Relaxed surfaces of CuWO4 (P-1)

Miller indices refer to the conventional cell with roughly a = 4.7 Å, b = 5.8 Å, c = 4.9 Å, alpha = 91.7°, beta = 92.5°, gamma = 82.8°. A slab's termination, or an adsorbate's site, needn't be the most stable one. Unless it was free, the lattice is the bulk crystal's, which may come from another functional.

A (010) slab with CO added as an adsorbate (1 C, 16 Cu, 65 O and 16 W atoms), relaxed in r2SCAN+rVV10+U with the first 32 atoms held:
98
Lattice="-9.7283 0 0 4.4578 -9.3312 0 0 0 24.9308" pbc="T T F"
O -2.476 -8.195 6.23
O 2.388 -8.195 6.231
O -5.403 -5.873 6.209
O -0.539 -5.873 6.209
O -7.137 -3.53 6.231
O -2.273 -3.529 6.23
O -5.2 -1.207 6.208
O -0.335 -1.207 6.209
Cu -3.954 -7.055 6.65
Cu 0.91 -7.055 6.649
Cu -3.751 -2.39 6.649
Cu 1.113 -2.39 6.65
W -6.258 -4.701 7.259
W -1.394 -4.701 7.259
W -6.055 -0.036 7.258
W -1.191 -0.036 7.259
O -4.939 -8.355 7.75
O -0.075 -8.355 7.749
O -2.942 -5.74 7.701
O 1.922 -5.741 7.702
O -4.736 -3.689 7.75
O 0.128 -3.689 7.75
O -7.603 -1.075 7.701
O -2.739 -1.075 7.702
O -5.375 -5.774 8.888
O -0.511 -5.773 8.887
O -5.171 -1.108 8.887
O -0.308 -1.108 8.887
O -2.479 -8.443 8.982
O 2.385 -8.443 8.982
O -7.14 -3.778 8.982
O -2.276 -3.778 8.982
W -3.847 -4.851 9.359
W 1.017 -4.852 9.359
W -8.504 -0.193 9.357
W -3.643 -0.189 9.359
Cu -1.579 -7.261 10.267
Cu 3.284 -7.264 10.263
Cu -6.238 -2.601 10.28
Cu -1.376 -2.591 10.276
O -3.109 -6.094 10.398
O 1.753 -6.095 10.397
O -7.764 -1.431 10.399
O -2.904 -1.424 10.404
O -4.834 -8.359 10.538
O 0.03 -8.354 10.54
O -4.634 -3.685 10.536
O 0.228 -3.683 10.536
O -5.717 -6.324 11.874
O -0.857 -6.313 11.881
O -5.501 -1.656 11.905
O -0.638 -1.636 11.899
O -2.571 -8.59 12.039
O 2.301 -8.563 12.047
O -7.251 -3.929 12.045
O -2.384 -3.895 12.03
Cu -4.105 -7.418 12.141
Cu 0.753 -7.407 12.154
Cu -3.904 -2.735 12.175
Cu 0.964 -2.747 12.157
W -6.505 -5.182 13.072
W -1.647 -5.147 13.061
W -6.286 -0.487 13.085
W -1.407 -0.465 13.086
O -3.218 -6.239 13.42
O 1.631 -6.233 13.448
O -7.846 -1.587 13.448
O -4.989 -4.23 13.532
O -0.122 -4.23 13.535
O -2.984 -1.529 13.467
O -5.142 -8.908 13.57
O -0.3 -8.892 13.552
O -5.626 -6.351 14.634
O -2.733 -8.965 14.75
O -0.777 -6.323 14.657
O -2.562 -4.289 14.718
O -5.375 -1.65 14.698
O -0.535 -1.678 14.671
O 2.169 -8.886 14.77
O -7.408 -4.31 14.754
W -4.118 -5.357 15.132
W 0.747 -5.318 15.164
W -8.733 -0.696 15.179
W -3.861 -0.621 15.176
Cu -6.367 -2.987 15.749
Cu -1.734 -7.626 15.773
Cu -1.552 -2.965 15.759
Cu 3.081 -7.694 16.033
O -0.27 -8.789 16.227
O -3.241 -6.523 16.178
O 1.525 -6.508 16.238
O -4.949 -4.189 16.213
O -0.112 -4.141 16.207
O -7.848 -1.875 16.191
O -2.996 -1.795 16.211
O -5.126 -8.927 16.294
C -6.026 -6.891 17.728
O -5.698 -6.478 18.719

A (010) slab with H2O added as an adsorbate (16 Cu, 2 H, 65 O and 16 W atoms), relaxed in r2SCAN+rVV10+U with the first 32 atoms held:
99
Lattice="-9.7283 0 0 4.4578 -9.3312 0 0 0 24.9308" pbc="T T F"
O -2.476 -8.195 6.23
O 2.388 -8.195 6.231
O -5.403 -5.873 6.209
O -0.539 -5.873 6.209
O -7.137 -3.53 6.231
O -2.273 -3.529 6.23
O -5.2 -1.207 6.208
O -0.335 -1.207 6.209
Cu -3.954 -7.055 6.65
Cu 0.91 -7.055 6.649
Cu -3.751 -2.39 6.649
Cu 1.113 -2.39 6.65
W -6.258 -4.701 7.259
W -1.394 -4.701 7.259
W -6.055 -0.036 7.258
W -1.191 -0.036 7.259
O -4.939 -8.355 7.75
O -0.075 -8.355 7.749
O -2.942 -5.74 7.701
O 1.922 -5.741 7.702
O -4.736 -3.689 7.75
O 0.128 -3.689 7.75
O -7.603 -1.075 7.701
O -2.739 -1.075 7.702
O -5.375 -5.774 8.888
O -0.511 -5.773 8.887
O -5.171 -1.108 8.887
O -0.308 -1.108 8.887
O -2.479 -8.443 8.982
O 2.385 -8.443 8.982
O -7.14 -3.778 8.982
O -2.276 -3.778 8.982
W -3.844 -4.859 9.357
W 1.017 -4.855 9.359
W -8.508 -0.187 9.359
W -3.643 -0.186 9.359
Cu -1.576 -7.265 10.276
Cu 3.285 -7.255 10.275
Cu -6.24 -2.597 10.258
Cu -1.376 -2.597 10.269
O -3.103 -6.096 10.399
O 1.757 -6.09 10.404
O -7.774 -1.43 10.396
O -2.905 -1.429 10.398
O 0.029 -8.35 10.535
O -4.839 -8.348 10.537
O -4.631 -3.693 10.538
O 0.234 -3.689 10.542
O -5.709 -6.304 11.9
O -0.84 -6.32 11.903
O -5.511 -1.653 11.864
O -0.651 -1.648 11.881
O -2.588 -8.59 12.035
O 2.277 -8.563 12.031
O -2.37 -3.927 12.046
O -7.223 -3.898 12.053
Cu -3.903 -2.755 12.14
Cu -4.104 -7.413 12.156
Cu 0.756 -7.403 12.174
Cu 0.955 -2.748 12.158
W -1.631 -5.162 13.088
W -6.479 -5.136 13.09
W -6.301 -0.512 13.061
W -1.434 -0.479 13.06
O -3.185 -6.261 13.45
O -7.891 -1.566 13.444
O -3.012 -1.576 13.417
O -5.188 -8.894 13.536
O -0.329 -8.887 13.534
O 1.675 -6.202 13.468
O -4.939 -4.252 13.577
O -0.102 -4.236 13.56
O -5.41 -1.691 14.603
O -2.746 -8.98 14.746
O 2.097 -8.964 14.723
O -5.61 -6.346 14.678
O -0.719 -6.324 14.701
O -0.569 -1.663 14.658
O -2.536 -4.308 14.758
O -7.364 -4.23 14.775
W -3.914 -0.706 15.111
W -4.082 -5.363 15.19
W 0.796 -5.3 15.181
W -8.768 -0.672 15.17
Cu -1.719 -7.663 15.738
Cu 3.116 -7.644 15.767
Cu -1.528 -2.973 15.762
Cu -6.464 -3.057 16.044
O -0.317 -8.903 16.226
O -5.172 -8.82 16.209
O -3.192 -6.55 16.191
O 1.662 -6.482 16.21
O -0.07 -4.137 16.233
O -3.051 -1.878 16.18
O -7.975 -1.843 16.244
O -4.931 -4.266 16.31
H -4.682 -2.374 17.539
H -5.587 -1.128 17.456
O -5.61 -2.09 17.596

A (010) slab with H2O added as an adsorbate (16 Cu, 2 H, 65 O and 16 W atoms), relaxed in r2SCAN+rVV10+U with the first 32 atoms held:
99
Lattice="-9.7283 0 0 4.4578 -9.3312 0 0 0 24.9308" pbc="T T F"
O -2.476 -8.195 6.23
O 2.388 -8.195 6.231
O -5.403 -5.873 6.209
O -0.539 -5.873 6.209
O -7.137 -3.53 6.231
O -2.273 -3.529 6.23
O -5.2 -1.207 6.208
O -0.335 -1.207 6.209
Cu -3.954 -7.055 6.65
Cu 0.91 -7.055 6.649
Cu -3.751 -2.39 6.649
Cu 1.113 -2.39 6.65
W -6.258 -4.701 7.259
W -1.394 -4.701 7.259
W -6.055 -0.036 7.258
W -1.191 -0.036 7.259
O -4.939 -8.355 7.75
O -0.075 -8.355 7.749
O -2.942 -5.74 7.701
O 1.922 -5.741 7.702
O -4.736 -3.689 7.75
O 0.128 -3.689 7.75
O -7.603 -1.075 7.701
O -2.739 -1.075 7.702
O -5.375 -5.774 8.888
O -0.511 -5.773 8.887
O -5.171 -1.108 8.887
O -0.308 -1.108 8.887
O -2.479 -8.443 8.982
O 2.385 -8.443 8.982
O -7.14 -3.778 8.982
O -2.276 -3.778 8.982
W -3.847 -4.852 9.359
W 1.017 -4.853 9.359
W -8.505 -0.193 9.358
W -3.643 -0.19 9.359
Cu -1.579 -7.262 10.269
Cu 3.284 -7.264 10.262
Cu -6.239 -2.602 10.28
Cu -1.376 -2.592 10.277
O -3.108 -6.094 10.398
O 1.752 -6.095 10.397
O -7.765 -1.431 10.399
O -2.904 -1.425 10.404
O -4.835 -8.359 10.539
O 0.03 -8.355 10.541
O -4.633 -3.685 10.537
O 0.228 -3.684 10.537
O -5.715 -6.321 11.869
O -0.855 -6.316 11.882
O -5.503 -1.655 11.902
O -0.641 -1.638 11.9
O -2.575 -8.592 12.042
O 2.3 -8.565 12.05
O -7.251 -3.928 12.042
O -2.382 -3.898 12.032
Cu -4.105 -7.419 12.141
Cu 0.753 -7.412 12.157
Cu -3.904 -2.737 12.173
Cu 0.963 -2.747 12.157
W -6.504 -5.181 13.068
W -1.637 -5.145 13.062
W -6.292 -0.494 13.085
W -1.411 -0.469 13.089
O -3.215 -6.24 13.42
O 1.633 -6.234 13.449
O -7.849 -1.59 13.449
O -4.989 -4.22 13.531
O -0.118 -4.231 13.536
O -2.989 -1.534 13.467
O -5.147 -8.912 13.575
O -0.306 -8.897 13.556
O -5.612 -6.35 14.612
O -0.773 -6.327 14.662
O -2.561 -4.294 14.721
O -5.382 -1.657 14.697
O -0.541 -1.681 14.674
O -2.741 -8.969 14.755
O 2.159 -8.895 14.772
O -7.405 -4.316 14.753
W -4.118 -5.36 15.114
W 0.755 -5.334 15.174
W -8.744 -0.695 15.187
W -3.868 -0.631 15.178
Cu -6.38 -2.991 15.739
Cu -1.737 -7.634 15.764
Cu -1.547 -2.973 15.767
Cu 3.051 -7.733 16.051
O -0.275 -8.797 16.228
O -3.258 -6.533 16.185
O 1.547 -6.506 16.248
O -4.97 -4.216 16.221
O -0.106 -4.15 16.21
O -7.854 -1.877 16.192
O -3.002 -1.809 16.21
O -5.139 -8.933 16.305
H -4.892 -6.985 17.532
H -5.896 -5.81 17.499
O -5.838 -6.772 17.609

A (010) slab (16 Cu, 64 O and 16 W atoms), relaxed in r2SCAN+rVV10+U with the first 32 atoms held:
96
Lattice="-9.7283 0 0 4.4578 -9.3312 0 0 0 24.9308" pbc="T T F"
O -2.476 -8.195 6.23
O 2.388 -8.195 6.231
O -5.403 -5.873 6.209
O -0.539 -5.873 6.209
O -7.137 -3.53 6.231
O -2.273 -3.529 6.23
O -5.2 -1.207 6.208
O -0.335 -1.207 6.209
Cu -3.954 -7.055 6.65
Cu 0.91 -7.055 6.649
Cu -3.751 -2.39 6.649
Cu 1.113 -2.39 6.65
W -6.258 -4.701 7.259
W -1.394 -4.701 7.259
W -6.055 -0.036 7.258
W -1.191 -0.036 7.259
O -4.939 -8.355 7.75
O -0.075 -8.355 7.749
O -2.942 -5.74 7.701
O 1.922 -5.741 7.702
O -4.736 -3.689 7.75
O 0.128 -3.689 7.75
O -7.603 -1.075 7.701
O -2.739 -1.075 7.702
O -5.375 -5.774 8.888
O -0.511 -5.773 8.887
O -5.171 -1.108 8.887
O -0.308 -1.108 8.887
O -2.479 -8.443 8.982
O 2.385 -8.443 8.982
O -7.14 -3.778 8.982
O -2.276 -3.778 8.982
W -3.846 -4.854 9.359
W 1.018 -4.855 9.359
W -8.507 -0.189 9.359
W -3.643 -0.189 9.359
Cu -1.579 -7.263 10.273
Cu 3.286 -7.262 10.271
Cu -6.24 -2.598 10.272
Cu -1.375 -2.597 10.272
O -3.108 -6.094 10.399
O 1.756 -6.095 10.4
O -7.769 -1.429 10.4
O -2.905 -1.429 10.4
O -4.836 -8.353 10.538
O 0.028 -8.353 10.538
O -4.632 -3.688 10.538
O 0.232 -3.687 10.538
O -5.714 -6.319 11.893
O -0.85 -6.319 11.893
O -5.511 -1.653 11.893
O -0.647 -1.653 11.893
O -2.578 -8.578 12.031
O 2.286 -8.578 12.032
O -7.239 -3.912 12.032
O -2.374 -3.912 12.031
Cu -4.107 -7.41 12.159
Cu 0.757 -7.41 12.16
Cu -3.904 -2.744 12.16
Cu 0.961 -2.743 12.159
W -6.501 -5.152 13.072
W -1.637 -5.152 13.072
W -6.298 -0.487 13.072
W -1.433 -0.487 13.072
O -3.207 -6.229 13.448
O 1.657 -6.229 13.449
O -7.868 -1.564 13.449
O -3.004 -1.564 13.449
O -5.175 -8.898 13.543
O -0.311 -8.899 13.544
O -4.972 -4.233 13.544
O -0.108 -4.233 13.544
O -2.744 -8.932 14.73
O 2.12 -8.933 14.73
O -5.61 -6.318 14.682
O -0.746 -6.318 14.681
O -7.405 -4.267 14.73
O -2.541 -4.267 14.729
O -5.407 -1.653 14.682
O -0.543 -1.652 14.682
W -4.088 -5.306 15.172
W 0.776 -5.306 15.172
W -8.749 -0.64 15.173
W -3.885 -0.641 15.173
Cu -1.73 -7.618 15.782
Cu 3.133 -7.617 15.783
Cu -6.392 -2.952 15.783
Cu -1.528 -2.952 15.783
O -5.146 -8.8 16.223
O -0.282 -8.8 16.223
O -3.209 -6.478 16.2
O 1.655 -6.478 16.201
O -4.944 -4.135 16.223
O -0.079 -4.134 16.222
O -7.869 -1.812 16.201
O -3.006 -1.812 16.201
